Relaxed structures from a DFT study of MoF adsorbed on Mo(110) precovered with 6.2 O per nm²

They can include metastable forms and reference structures, such as a clean host or a free molecule. Learned potentials proposed many of the starting structures, and made any amorphous part.

A slab (FMo65O7), relaxed in rev-vdW-DF2 with the first 32 atoms held:
73
Lattice="10.9074 0 0 -3.6358 10.2836 0 0 0 22.5" pbc="T T F"
Mo 0 0 6
Mo 2.727 0 6
Mo 5.454 0 6
Mo 8.181 0 6
Mo -0.909 2.571 6
Mo 1.818 2.571 6
Mo 4.545 2.571 6
Mo 7.272 2.571 6
Mo -1.818 5.142 6
Mo 0.909 5.142 6
Mo 3.636 5.142 6
Mo 6.363 5.142 6
Mo -2.727 7.713 6
Mo 0 7.713 6
Mo 2.727 7.713 6
Mo 5.454 7.713 6
Mo 0.909 1.285 8.226
Mo 3.636 1.285 8.226
Mo 6.363 1.285 8.226
Mo 9.089 1.285 8.226
Mo 0 3.856 8.226
Mo 2.727 3.856 8.226
Mo 5.454 3.856 8.226
Mo 8.181 3.856 8.226
Mo -0.909 6.427 8.226
Mo 1.818 6.427 8.226
Mo 4.545 6.427 8.226
Mo 7.272 6.427 8.226
Mo -1.818 8.998 8.226
Mo 0.909 8.998 8.226
Mo 3.636 8.998 8.226
Mo 6.363 8.998 8.226
Mo -0.908 2.568 10.45
Mo 1.826 2.563 10.435
Mo 7.257 2.572 10.438
Mo -1.804 5.154 10.44
Mo -0.035 7.719 10.414
Mo 5.451 7.713 10.417
Mo 1.777 10.272 10.448
Mo 2.717 0.007 10.501
Mo 8.166 0.002 10.49
Mo 10.897 0.009 10.506
Mo 4.565 2.559 10.45
Mo 0.915 5.138 10.479
Mo 3.639 5.133 10.486
Mo 6.378 5.156 10.491
Mo 2.714 7.721 10.47
Mo 8.155 7.715 10.489
Mo 8.329 3.898 12.648
Mo -0.981 6.52 12.629
Mo 1.656 6.476 12.633
Mo 3.693 8.955 12.616
Mo 0.811 1.343 12.718
Mo 3.534 1.367 12.69
Mo 8.987 1.353 12.696
Mo 0.105 3.836 12.689
Mo 2.822 3.826 12.704
Mo 5.472 3.855 12.695
Mo 4.497 6.481 12.673
Mo 7.071 6.467 12.67
Mo 0.943 8.936 12.67
Mo -1.723 8.966 12.673
Mo 6.301 9.013 12.701
Mo 6.365 1.309 12.769
O 2.261 0.327 13.841
O -1.223 4.941 13.812
O 1.464 4.879 13.827
O 2.266 9.836 13.83
O 10.353 0.341 13.857
O 4.137 4.894 13.852
O 6.934 4.635 13.997
Mo 7.195 2.686 14.603
F 7.421 1.695 16.175

A slab (FMo65O7), relaxed in rev-vdW-DF2 with the first 32 atoms held:
73
Lattice="10.9074 0 0 -3.6358 10.2836 0 0 0 22.5" pbc="T T F"
Mo 0 0 6
Mo 2.727 0 6
Mo 5.454 0 6
Mo 8.181 0 6
Mo -0.909 2.571 6
Mo 1.818 2.571 6
Mo 4.545 2.571 6
Mo 7.272 2.571 6
Mo -1.818 5.142 6
Mo 0.909 5.142 6
Mo 3.636 5.142 6
Mo 6.363 5.142 6
Mo -2.727 7.713 6
Mo 0 7.713 6
Mo 2.727 7.713 6
Mo 5.454 7.713 6
Mo 0.909 1.285 8.226
Mo 3.636 1.285 8.226
Mo 6.363 1.285 8.226
Mo 9.089 1.285 8.226
Mo 0 3.856 8.226
Mo 2.727 3.856 8.226
Mo 5.454 3.856 8.226
Mo 8.181 3.856 8.226
Mo -0.909 6.427 8.226
Mo 1.818 6.427 8.226
Mo 4.545 6.427 8.226
Mo 7.272 6.427 8.226
Mo -1.818 8.998 8.226
Mo 0.909 8.998 8.226
Mo 3.636 8.998 8.226
Mo 6.363 8.998 8.226
Mo 1.829 2.564 10.44
Mo 4.559 2.572 10.443
Mo 7.25 2.58 10.412
Mo 9.989 2.563 10.442
Mo -0.007 7.717 10.42
Mo 5.441 7.72 10.42
Mo 0.007 -0.001 10.502
Mo 2.724 0.02 10.504
Mo 5.435 0.025 10.478
Mo 8.174 0.003 10.471
Mo 0.9 5.131 10.499
Mo 3.636 5.136 10.496
Mo 6.352 5.114 10.462
Mo 9.068 5.124 10.485
Mo -2.717 7.718 10.466
Mo 2.709 7.733 10.472
Mo 9.003 1.372 12.588
Mo 7.086 6.549 12.621
Mo 3.69 8.965 12.623
Mo 0.826 1.347 12.713
Mo 3.535 1.344 12.692
Mo 6.352 1.306 12.664
Mo 0.09 3.842 12.713
Mo 2.839 3.819 12.711
Mo 5.567 3.843 12.703
Mo 8.258 3.849 12.674
Mo -0.946 6.531 12.688
Mo 1.692 6.469 12.661
Mo 4.45 6.494 12.669
Mo 0.935 8.904 12.689
Mo -1.746 8.953 12.695
Mo 6.268 9.034 12.715
O 10.321 0.392 13.832
O 1.477 4.843 13.846
O 4.191 4.864 13.833
O 2.224 9.963 13.801
O 2.245 0.329 13.851
O -1.291 4.751 14.018
O 7.051 4.876 14.028
Mo 8.44 6.287 14.684
F -2.437 7.588 16.023

A slab (FMo65O7), relaxed in rev-vdW-DF2 with the first 32 atoms held:
73
Lattice="10.9074 0 0 -3.6358 10.2836 0 0 0 22.5" pbc="T T F"
Mo 0 0 6
Mo 2.727 0 6
Mo 5.454 0 6
Mo 8.181 0 6
Mo -0.909 2.571 6
Mo 1.818 2.571 6
Mo 4.545 2.571 6
Mo 7.272 2.571 6
Mo -1.818 5.142 6
Mo 0.909 5.142 6
Mo 3.636 5.142 6
Mo 6.363 5.142 6
Mo -2.727 7.713 6
Mo 0 7.713 6
Mo 2.727 7.713 6
Mo 5.454 7.713 6
Mo 0.909 1.285 8.226
Mo 3.636 1.285 8.226
Mo 6.363 1.285 8.226
Mo 9.089 1.285 8.226
Mo 0 3.856 8.226
Mo 2.727 3.856 8.226
Mo 5.454 3.856 8.226
Mo 8.181 3.856 8.226
Mo -0.909 6.427 8.226
Mo 1.818 6.427 8.226
Mo 4.545 6.427 8.226
Mo 7.272 6.427 8.226
Mo -1.818 8.998 8.226
Mo 0.909 8.998 8.226
Mo 3.636 8.998 8.226
Mo 6.363 8.998 8.226
Mo 4.571 2.563 10.438
Mo 7.247 2.594 10.448
Mo 9.992 2.577 10.441
Mo -1.81 5.166 10.421
Mo 1.788 10.277 10.449
Mo 2.728 0.008 10.485
Mo 8.176 0.004 10.495
Mo 10.893 0.008 10.503
Mo 1.826 2.578 10.454
Mo 3.63 5.143 10.456
Mo 0.9 5.151 10.485
Mo 6.366 5.162 10.478
Mo -0.021 7.704 10.471
Mo 2.693 7.727 10.468
Mo 5.458 7.699 10.462
Mo 8.15 7.724 10.458
Mo 2.798 3.826 12.596
Mo 8.298 3.914 12.554
Mo 4.489 6.504 12.642
Mo -0.971 6.566 12.644
Mo -1.803 8.996 12.614
Mo 3.625 8.993 12.584
Mo 0.752 1.334 12.698
Mo 3.506 1.343 12.678
Mo 8.958 1.35 12.68
Mo 0.035 3.847 12.664
Mo 5.396 3.868 12.679
Mo 1.862 6.385 12.705
Mo 7.309 6.385 12.688
Mo 0.902 8.971 12.736
Mo 6.308 1.292 12.772
Mo 6.272 9.02 12.852
O 2.181 0.312 13.813
O 1.44 4.726 13.832
O 10.293 0.382 13.898
O 0.483 7.31 13.871
O 5.908 7.325 13.864
O 2.328 9.847 13.866
O 6.906 4.627 13.963
Mo 7.229 2.704 14.56
F 7.502 1.689 16.11
